TlVS3 (P3m1)

TlVS3 was built from InVTe3 (P3m1; itself a randomly generated crystal) by replacing Te by S, then replacing In by Tl.

Method
Structure relaxed by PBE+D3(BJ) in the program VASP.

Computing times, on virtual CPUs of a shared server
Method | k-points | One run
PBE+D3(BJ) (VASP) | 13×13×5 | 2.8 min on 2 CPUs
revTPSS (VASP) | 13×13×5 | 20 min on 4 CPUs
One run is the wall time to compute the 5-atom cell from scratch, at fixed geometry with those k-points, plus any analysis of its bands, orbitals and charges, which differs between methods.

A machine-learned potential finds that this structure, once disturbed, distorts and gains at least 8 meV per atom. The density of states is a broadened average over interpolated bands, and can be 20% or more from the value at the Fermi level itself. The formation energy's elemental references include the S8 molecule. Bulk TlVS3 was computed with parallel spins. At its relaxed geometry under PBE+D3(BJ), the lower of two antiparallel starts ends within 15 meV per magnetic atom, so the true order is left open.

Structure
The crystal is trigonal (P3m1). Its primitive cell in extended XYZ format, in Å:
5
Lattice="3.709 0 0 -1.8545 3.212 0 0 0 9.0176" pbc="T T T"
V 0 0 1.521
Tl 1.854 1.071 5.336
S 0 2.141 0.451
S 1.854 1.071 2.823
S 0 0 6.711

Properties
Property | PBE+D3(BJ)
Formation energy (eV/atom) | −0.461
Spin moment per atom (μB) | 0.40
Volume per atom (Å³) | 21.49
Density of states at E_F (states/eV per atom) | 0.51

It has no band gap in PBE+D3(BJ), and the states at the Fermi level are mainly V d.